Relaxed structures: Pm-3m KMgF3(110) on P-4m2 AlInP2(100) [zincblende (110)]

1 cell of KMgF3(110) on 1 of AlInP2(100), with [001] along [010]; the film is strained by +1.8% and +1.3% in the plane and −0.8% along its normal. The learned potential PET-MAD placed the film on the substrate, for up to three pairs of terminations. DFT then relaxed up to 6 Å on each side of the interface, with the rest of the substrate held and the rest of the film rigid, and the same atoms of each slab alone.

The interface (5 Al, 21 F, 5 In, 7 K, 7 Mg and 10 P atoms), relaxed in r2SCAN+rVV10:
55
Lattice="3.9996 0 0 0 5.688 0 0 0 51.84" pbc="T T F"
P 1.995 3.938 6.578
In 3.994 5.266 7.161
P 0 1.528 8.716
Al 2.001 2.82 8.667
P 2.001 4.105 10.709
In 0.002 5.67 10.757
P 0 1.55 12.725
Al 2 2.844 12.725
In 0 0 14.724
P 2 4.138 14.724
P 0 1.55 16.724
Al 2 2.844 16.724
In 0 0 18.724
P 2 4.138 18.724
Al 1.991 2.834 20.702
P 3.991 1.533 20.757
P 1.974 4.171 22.665
In 3.97 0.026 22.815
Al 2.042 2.743 24.514
P 0.01 1.479 24.9
F 2.395 3.779 25.964
K 0.897 5.324 27.377
Mg 2.94 2.523 27.453
F 0.922 2.509 27.667
F 2.908 1.021 28.718
F 2.934 3.959 28.796
K 0.922 2.528 30.231
F 0.918 5.376 30.21
Mg 2.918 5.369 30.179
F 2.919 1.119 31.566
F 2.917 3.957 31.59
F 0.918 2.53 32.973
Mg 2.918 2.53 32.973
K 0.918 5.373 32.973
F 2.918 1.107 34.358
F 2.918 3.951 34.358
K 0.918 2.53 35.742
F 0.918 5.373 35.742
Mg 2.918 5.373 35.742
F 2.918 1.107 37.127
F 2.918 3.951 37.127
F 0.918 2.53 38.512
Mg 2.918 2.53 38.512
K 0.918 5.373 38.512
F 2.918 1.107 39.897
F 2.918 3.951 39.897
K 0.919 2.489 41.27
F 0.918 5.388 41.298
Mg 2.919 5.363 41.301
F 2.917 3.848 42.547
F 2.917 0.975 42.834
Mg 2.918 2.583 43.988
F 0.918 2.315 44.085
K 0.917 5.212 44.249
F 2.915 3.952 45.26

The strained slab of Pm-3m KMgF3(110) alone (21 F, 7 K and 7 Mg atoms), relaxed in r2SCAN+rVV10:
35
Lattice="3.9996 0 0 0 5.688 0 0 0 33.6" pbc="T T F"
F 2.9 3.98 7.297
K 0.9 5.234 8.27
F 0.9 2.335 8.464
Mg 2.9 2.598 8.548
F 2.9 0.973 9.675
F 2.9 3.836 10.015
F 0.901 5.399 11.231
Mg 2.9 5.381 11.225
K 0.901 2.515 11.268
F 2.901 1.162 12.581
F 2.901 4.011 12.682
F 0.902 2.549 14.024
Mg 2.901 2.549 14.024
K 0.902 5.393 14.024
F 2.901 1.127 15.409
F 2.901 3.971 15.409
K 0.902 2.549 16.794
F 0.902 5.393 16.794
Mg 2.901 5.393 16.794
F 2.901 1.127 18.179
F 2.901 3.971 18.179
F 0.902 2.549 19.564
Mg 2.901 2.549 19.564
K 0.902 5.393 19.564
F 2.901 1.127 20.948
F 2.901 3.971 20.948
K 0.902 2.509 22.322
F 0.901 5.407 22.35
Mg 2.902 5.382 22.353
F 2.9 3.868 23.598
F 2.9 0.995 23.886
Mg 2.901 2.603 25.04
F 0.902 2.334 25.136
K 0.9 5.232 25.3
F 2.898 3.972 26.311

The interface (5 Al, 21 F, 5 In, 7 K, 7 Mg and 10 P atoms), relaxed in r2SCAN+rVV10:
55
Lattice="3.9996 0 0 0 5.688 0 0 0 53.76" pbc="T T F"
P 3.997 1.447 7.308
Al 1.998 2.474 7.982
In 0.002 0.021 9.433
P 2 4.163 9.6
P 0.001 1.526 11.52
Al 2.001 2.829 11.577
In 0 0 13.549
P 2 4.138 13.549
P 0 1.55 15.549
Al 2 2.844 15.549
In 0 0 17.549
P 2 4.138 17.549
P 0 1.55 19.548
Al 2 2.844 19.548
In 0.001 5.687 21.543
P 2.001 4.131 21.555
P 0.002 1.567 23.551
Al 2.002 2.867 23.596
In 0.003 5.449 25.271
P 2.002 4 25.657
F 0.031 0.766 27.289
K 2.037 2.172 28.39
Mg 0.042 5.172 28.708
F 2.041 5.087 28.762
F 0.04 3.571 29.804
F 0.042 0.82 30.088
Mg 0.041 2.318 31.357
F 2.041 2.338 31.376
K 2.041 5.165 31.419
F 0.041 3.787 32.712
F 0.041 0.936 32.798
K 2.041 2.329 34.155
Mg 0.041 5.173 34.155
F 2.041 5.173 34.155
F 0.041 0.907 35.54
F 0.041 3.751 35.54
Mg 0.041 2.329 36.925
F 2.041 2.329 36.925
K 2.041 5.173 36.925
F 0.041 0.907 38.31
F 0.041 3.751 38.31
K 2.041 2.329 39.694
Mg 0.041 5.173 39.694
F 2.041 5.173 39.694
F 0.041 0.907 41.079
F 0.041 3.751 41.079
Mg 0.042 2.318 42.484
F 2.041 2.344 42.481
K 2.041 5.133 42.453
F 0.04 0.804 43.729
F 0.04 3.619 44.016
Mg 0.041 5.227 45.17
F 2.041 4.959 45.267
K 2.039 2.168 45.431
F 0.038 0.908 46.443
